Relaxed surfaces of Ti3WC4 (R-3m)

Miller indices refer to the conventional cell with roughly a = 3.0 Å, c = 60.7 Å. A slab's termination, or an adsorbate's site, needn't be the most stable one. Unless it was free, the lattice is the bulk crystal's, which may come from another functional.

A (1 0 -1 10) slab (40 C, 30 Ti and 10 W atoms), relaxed in r2SCAN:
80
Lattice="3.0392 0 0 0 22.0535 0 0 0 29.6221" pbc="T T F"
C 0 17.798 7.533
Ti 1.52 16.824 8.675
W 0 19.328 8.666
C 1.52 20.864 8.702
Ti 0 0.249 9.155
C 1.52 1.753 9.363
Ti 0 3.228 9.746
C 1.52 4.735 9.942
C 0 15.854 9.892
C 1.52 18.491 9.901
Ti 0 6.207 10.342
C 1.52 7.75 10.54
Ti 0 9.172 10.952
W 1.52 20.355 10.989
C 1.52 10.819 11.148
Ti 0 17.674 11.14
Ti 1.52 15.053 11.171
C 0 21.874 11.211
Ti 1.52 1.31 11.516
W 0 12.121 11.632
C 0 2.791 11.783
Ti 1.52 4.296 12.107
C 0 19.503 12.28
C 0 5.789 12.372
C 1.52 16.797 12.375
C 0 14.136 12.454
Ti 1.52 7.27 12.71
C 0 8.774 12.982
W 0 21.382 13.348
Ti 1.52 10.222 13.355
C 1.52 0.84 13.64
C 0 11.758 13.595
Ti 0 15.964 13.647
Ti 1.52 18.68 13.557
W 1.52 13.331 13.846
Ti 0 2.348 13.913
C 1.52 3.844 14.202
Ti 0 5.354 14.502
C 1.52 20.545 14.667
C 1.52 6.838 14.811
C 0 17.865 14.811
C 1.52 15.186 14.955
Ti 0 8.322 15.12
C 1.52 9.833 15.42
Ti 0 11.329 15.71
W 1.52 0.345 15.776
C 0 1.919 16.027
C 1.52 12.837 15.982
Ti 0 19.766 15.975
Ti 1.52 17.05 16.065
Ti 1.52 3.454 16.268
W 0 14.348 16.274
C 0 4.902 16.64
Ti 1.52 6.406 16.912
C 0 7.888 17.25
C 1.52 18.933 17.247
C 0 21.594 17.168
C 0 16.227 17.342
Ti 1.52 9.381 17.515
C 0 10.885 17.839
W 0 1.556 17.99
Ti 1.52 12.367 18.107
C 0 13.856 18.411
C 1.52 2.858 18.474
Ti 0 18.056 18.483
Ti 1.52 20.677 18.451
W 1.52 15.375 18.633
Ti 0 4.505 18.67
C 1.52 5.926 19.082
Ti 0 7.47 19.28
C 1.52 8.942 19.68
C 1.52 17.239 19.721
C 0 19.876 19.73
Ti 0 10.448 19.876
C 1.52 11.924 20.259
Ti 0 13.428 20.467
C 1.52 14.866 20.921
Ti 1.52 18.906 20.947
W 0 16.402 20.956
C 0 17.932 22.09

A (10-17) slab (40 C, 30 Ti and 10 W atoms), relaxed in r2SCAN with the first 49 atoms held:
80
Lattice="3.0392 0 0 -1.5196 21.1447 0 0 0 30.8476" pbc="T T F"
C 0 2.825 11.662
C 1.52 10.817 11.987
Ti 1.52 4.29 12.134
C 1.52 16.187 12.191
C 0 18.851 12.299
C 0 0.371 12.407
Ti 0 12.268 12.463
C 0 5.741 12.611
C 1.52 13.733 12.936
Ti 1.52 7.207 13.083
W 0 15.213 13.403
Ti 1.52 17.895 13.506
C 0 8.661 13.558
Ti 0 20.572 13.61
W 0 2.11 13.713
Ti 1.52 10.115 14.034
C 1.52 3.59 14.181
C 0 11.581 14.506
Ti 0 5.055 14.653
C 0 16.952 14.709
C 1.52 19.616 14.817
C 1.52 1.135 14.926
Ti 1.52 13.032 14.982
C 1.52 6.506 15.129
C 0 14.497 15.454
Ti 0 7.972 15.601
W 1.52 15.977 15.922
Ti 0 18.659 16.025
Ti 0 0.192 16.129
C 1.52 9.426 16.077
W 1.52 2.874 16.232
Ti 0 10.88 16.552
C 0 4.354 16.699
C 1.52 12.345 17.024
Ti 1.52 5.819 17.171
C 1.52 17.716 17.228
C 0 20.38 17.336
C 0 1.9 17.444
Ti 0 13.797 17.501
C 0 7.27 17.648
C 1.52 15.262 17.973
Ti 1.52 8.736 18.12
W 0 16.742 18.44
Ti 1.52 19.424 18.543
Ti 1.52 0.957 18.647
C 0 10.19 18.595
W 0 3.639 18.75
Ti 1.52 11.644 19.071
C 1.52 5.118 19.218
C 1.52 20.286 7.563
Ti 0 19.182 8.633
W 0 0.559 8.832
C 1.52 2.102 9.04
Ti 0 3.488 9.67
C 1.52 18.11 9.753
C 0 20.749 9.978
C 1.52 4.979 10.062
Ti 0 6.405 10.626
C 1.52 7.889 11.01
Ti 0 17.216 11.033
Ti 1.52 19.808 11.129
W 1.52 1.352 11.245
Ti 0 9.321 11.587
Ti 0 6.642 19.617
C 0 13.104 19.565
C 0 18.49 19.748
C 0 0.007 19.857
Ti 1.52 14.546 19.997
C 1.52 8.035 20.198
C 0 16.002 20.496
Ti 0 9.53 20.573
W 1.52 17.493 20.939
Ti 0 20.154 20.984
C 1.52 10.951 21.141
Ti 0 12.418 21.526
C 1.52 13.848 22.075
C 1.52 19.299 22.263
Ti 0 15.292 22.445
C 1.52 16.719 23.04
W 0 18.174 23.212

A (1 0 -1 16) slab (40 C, 30 Ti and 10 W atoms), relaxed in r2SCAN with the first 30 atoms held:
80
Lattice="3.0392 0 0 0 24.6259 0 0 0 26.267" pbc="T T F"
C 0 3.001 11.695
W 1.52 7.625 11.69
C 0 9.177 11.681
Ti 1.52 10.717 11.681
C 0 12.244 11.689
Ti 1.52 13.784 11.689
C 0 15.314 11.695
Ti 1.52 16.843 11.702
C 0 18.383 11.701
Ti 1.52 19.911 11.709
C 0 21.45 11.709
W 1.52 23.002 11.7
C 1.52 0.432 12.409
Ti 0 5.041 12.415
Ti 1.52 2.461 13.138
C 0 7.07 13.143
C 1.52 10.678 13.844
Ti 0 12.217 13.844
C 1.52 4.501 13.858
W 0 9.126 13.853
C 1.52 13.744 13.852
Ti 0 15.284 13.851
C 1.52 16.814 13.858
Ti 0 18.344 13.864
C 1.52 19.884 13.864
Ti 0 21.411 13.872
C 1.52 22.95 13.872
W 0 24.502 13.863
C 0 1.932 14.572
Ti 1.52 6.541 14.578
C 0 0.337 7.513
Ti 0 2.115 8.23
Ti 1.52 24.273 8.655
C 0 4.275 8.812
C 1.52 7.636 9.41
C 1.52 1.578 9.51
C 1.52 10.716 9.495
C 1.52 13.788 9.499
C 1.52 16.89 9.495
C 1.52 20.057 9.478
W 0 6.085 9.633
Ti 0 9.188 9.578
Ti 0 12.262 9.596
Ti 0 15.323 9.611
Ti 0 18.367 9.62
W 0 21.429 9.708
C 0 23.533 10.154
Ti 1.52 3.574 10.279
Ti 0 0.931 10.984
C 1.52 5.577 11.025
Ti 0 3.976 15.269
C 1.52 8.583 15.33
Ti 1.52 13.771 15.941
W 1.52 1.345 15.984
W 1.52 10.639 16.005
C 0 12.235 15.956
C 0 15.263 16.038
Ti 1.52 16.798 15.998
C 0 18.321 16.047
Ti 1.52 19.84 16.012
C 0 21.386 16.05
Ti 1.52 22.895 16.031
C 0 24.426 16.05
C 0 6.067 16.171
C 1.52 3.404 16.66
Ti 0 8.256 16.653
C 0 10.111 17.526
Ti 1.52 5.252 17.56
W 0 12.177 17.93
W 0 2.794 18.035
Ti 0 15.266 18.099
Ti 0 18.303 18.118
Ti 0 21.348 18.13
Ti 0 24.395 18.144
C 1.52 13.525 18.22
C 1.52 16.72 18.232
C 1.52 19.819 18.227
C 1.52 22.874 18.227
C 1.52 1.283 18.308
C 0 4.525 18.839
